Relaxed surfaces of SrGeCuAgS4 (I-4)

Miller indices refer to the conventional cell with roughly a = 6.5 Å, c = 7.5 Å. A slab's termination, or an adsorbate's site, needn't be the most stable one. Unless it was free, the lattice is the bulk crystal's, which may come from another functional.

A (001) slab (3 Ag, 3 Cu, 3 Ge, 12 S and 3 Sr atoms), relaxed in r2SCAN+rVV10 with the first 10 atoms held:
24
Lattice="6.5368 0 0 0 6.5368 0 0 0 27.1662" pbc="T T F"
Cu 3.268 0 11.622
Ag 0 3.268 11.622
S 2.087 1.876 12.327
S 4.45 4.66 12.327
Sr 0 0 13.583
Ge 3.268 3.268 13.583
S 4.66 2.087 14.839
S 1.876 4.45 14.839
Ag 3.268 0 15.544
Cu 0 3.268 15.544
S 1.185 1.496 8.361
S 5.351 5.041 8.361
Cu 0 3.268 8.546
Ge 0 0 9.521
Sr 3.268 3.268 9.831
S 5.142 1.142 10.859
S 1.394 5.395 10.859
S 1.183 1.346 16.298
S 5.354 5.191 16.298
Sr 3.268 3.268 17.332
Ge 0 0 17.667
Ag 0 3.268 18.748
S 5.169 1.31 18.822
S 1.368 5.227 18.822

A (100) slab (4 Ag, 4 Cu, 4 Ge, 16 S and 4 Sr atoms), relaxed in r2SCAN+rVV10 with the first 12 atoms held:
32
Lattice="6.5368 0 0 0 7.8441 0 0 0 27.9894" pbc="T T F"
Sr 0 0 12.36
Cu 3.268 1.961 12.36
Ge 0 3.922 12.36
Ag 3.268 5.883 12.36
S 1.392 2.666 13.542
S 5.355 5.178 13.753
S 4.45 1.256 14.237
S 1.876 6.588 14.447
Ge 3.268 0 15.629
Ag 0 1.961 15.629
Sr 3.268 3.922 15.629
Cu 0 5.883 15.629
S 4.403 1.477 7.676
S 1.948 6.461 7.806
Ge 3.287 0.012 8.879
Ag 6.43 1.281 9.095
Sr 3.274 3.911 9.191
Cu 0.268 6.384 9.276
S 4.741 6.569 10.085
S 2.057 1.217 10.366
S 1.24 5.182 11.02
S 5.144 2.655 11.194
S 4.661 6.577 16.795
S 2.028 1.26 16.97
S 1.212 5.139 17.623
S 5.064 2.647 17.904
Cu 3 2.462 18.713
Sr 6.531 7.833 18.798
Ag 3.375 5.203 18.895
Ge 6.518 3.934 19.11
S 1.321 2.539 20.183
S 5.403 5.399 20.313

A (001) slab (3 Ag, 3 Cu, 3 Ge, 12 S and 3 Sr atoms), relaxed in r2SCAN+rVV10 with the first 8 atoms held:
24
Lattice="6.5368 0 0 0 6.5368 0 0 0 25.9103" pbc="T T F"
Ge 0 0 11.622
Sr 3.268 3.268 11.622
S 5.145 1.182 12.878
S 1.392 5.355 12.878
Cu 3.268 0 13.583
Ag 0 3.268 13.583
S 2.087 1.876 14.288
S 4.45 4.66 14.288
Ge 3.268 3.268 7.241
Sr 0 0 8.108
S 4.612 2.125 8.758
S 1.924 4.411 8.758
Cu 0 3.268 9.502
Ag 3.268 0 9.664
S 1.195 1.413 10.346
S 5.342 5.124 10.346
Sr 0 0 15.478
Ge 3.268 3.268 15.612
S 4.669 2.122 16.843
S 1.868 4.415 16.843
Cu 0 3.268 17.297
Ag 3.268 0 17.654
S 0.721 0.768 18.189
S 5.816 5.769 18.189

A (101) slab (6 Ag, 6 Cu, 6 Ge, 24 S and 6 Sr atoms), relaxed in r2SCAN+rVV10 with the first 20 atoms held:
48
Lattice="6.5368 0 0 0 10.2108 0 0 0 30.4651" pbc="T T F"
S 5.355 3.087 12.084
S 2.087 8.192 12.084
Sr 3.268 0.921 12.722
Sr 0 6.026 12.722
S 1.876 3.725 13.521
S 5.145 8.831 13.521
Cu 0 2.427 13.977
Cu 3.268 7.532 13.977
S 1.182 0.684 14.967
S 4.45 5.79 14.967
Ge 3.268 3.934 15.233
Ge 0 9.039 15.233
S 4.66 2.212 15.336
S 1.392 7.318 15.336
Ag 3.268 0.335 16.488
Ag 0 5.44 16.488
S 2.087 4.007 17.106
S 5.355 9.113 17.106
Sr 0 1.841 17.743
Sr 3.268 6.947 17.743
Sr 6.536 0.242 8.22
S 5.232 2.932 8.4
S 1.795 8.171 8.409
Cu 0.191 7.015 9.416
Cu 3.549 1.96 9.473
S 1.22 5.034 10.054
S 4.717 6.529 10.148
Ge 3.211 8.15 10.135
S 4.43 10.048 10.074
Ge 0.009 3.206 10.181
S 1.526 1.526 10.257
Ag 3.397 4.37 11.104
Ag 6.473 9.259 11.347
S 5.171 4.606 18.624
S 1.912 9.739 18.623
Cu 3.151 3.803 19.124
Cu 0.109 8.445 19.198
S 4.698 1.346 20.091
S 1.275 6.577 20.138
S 1.38 3.033 20.291
S 4.71 8.065 20.328
Ge 6.532 4.796 20.41
Ge 3.348 9.79 20.36
Ag 0.169 0.329 21.093
Ag 3.46 5.913 21.121
Sr 3.364 2.566 22.268
S 5.331 4.739 22.27
S 2.257 10.018 22.274

A (112) slab (4 Ag, 4 Cu, 4 Ge, 16 S and 4 Sr atoms), relaxed in r2SCAN+rVV10 with the first 12 atoms held:
32
Lattice="6.062 0 0 0 9.2445 0 0 0 27.5606" pbc="T T F"
Sr 1.974 0 12.826
Ag 5.005 2.311 12.826
Ge 1.974 4.622 12.826
Cu 5.005 6.933 12.826
S 4.174 4.771 13.045
S 1.048 6.442 13.687
S 4.923 9.096 13.681
S 1.275 2.802 13.879
Ge 5.498 0 15.816
Cu 2.467 2.311 15.816
Sr 5.498 4.622 15.816
Ag 2.467 6.933 15.816
S 4.302 9.026 7.557
Ag 2.031 9.136 8.257
Ge 4.583 0.007 9.699
S 0.679 0.319 10.161
Sr 4.468 4.73 10.155
Cu 1.472 2.35 10.389
S 1.386 4.55 10.635
S 3.713 1.873 10.662
S 3.844 7.511 10.898
S 1.665 0.146 15.942
S 2.38 4.474 16.64
S 4.635 1.803 16.765
S 4.841 7.476 16.983
Ag 0.232 2.506 18.47
Cu 0.144 6.588 18.471
Sr 2.93 0.033 18.592
Ge 2.92 4.626 18.834
S 5.105 4.71 19.057
S 2.069 6.586 19.529
S 2.255 2.704 19.779
